Relaxed structures: P63/mmc MoTe2(0001) on P-3m1 CaMg2N2(0001)

1 cell of MoTe2(0001) on 1 of CaMg2N2(0001), with [1-210] along [11-20]; the film is strained by −0.6% and −0.6% in the plane and +0.7% along its normal. The learned potential PET-MAD placed the film on the substrate, for up to three pairs of terminations. DFT then relaxed up to 6 Å on each side of the interface, with the rest of the substrate held and the rest of the film rigid, and the same atoms of each slab alone.

The interface (3 Ca, 6 Mg, 4 Mo, 6 N and 8 Te atoms), relaxed in r2SCAN+rVV10:
27
Lattice="3.5231 0 0 -1.7616 3.0511 0 0 0 57.6" pbc="T T F"
Mg 1.762 1.019 6.58
N 0.001 2.035 7.171
Ca 0.007 0.004 8.773
N 1.763 1.017 10.399
Mg 0.001 2.034 10.944
Mg 1.762 1.017 12.633
N 0 2.034 13.191
Ca 0 0 14.808
N 1.762 1.017 16.425
Mg 0 2.034 16.983
Mg 1.762 1.017 18.683
N 0.001 2.033 19.232
Ca -1.759 3.049 20.862
N 1.765 1.014 22.413
Mg 0.004 2.03 23.055
Te 0.03 2.001 26.093
Mo -1.731 3.018 27.883
Te 0.031 2 29.69
Te -1.718 3.004 33.178
Mo 0.044 1.987 34.981
Te -1.718 3.004 36.785
Te 0.047 1.987 40.352
Mo -1.714 3.004 42.155
Te 0.047 1.987 43.959
Te -1.716 2.997 47.442
Mo 0.043 1.983 49.243
Te -1.716 3.002 51.038

The strained slab of P63/mmc MoTe2(0001) alone (4 Mo and 8 Te atoms), relaxed in r2SCAN+rVV10:
12
Lattice="3.5231 0 0 -1.7616 3.0511 0 0 0 38.4" pbc="T T F"
Te 0.057 1.959 6.728
Mo -1.707 2.977 8.524
Te 0.055 1.959 10.326
Te -1.701 2.977 13.812
Mo 0.061 1.96 15.615
Te -1.701 2.977 17.419
Te 0.065 1.96 20.986
Mo -1.697 2.977 22.789
Te 0.065 1.96 24.593
Te -1.699 2.97 28.076
Mo 0.06 1.956 29.877
Te -1.699 2.975 31.672
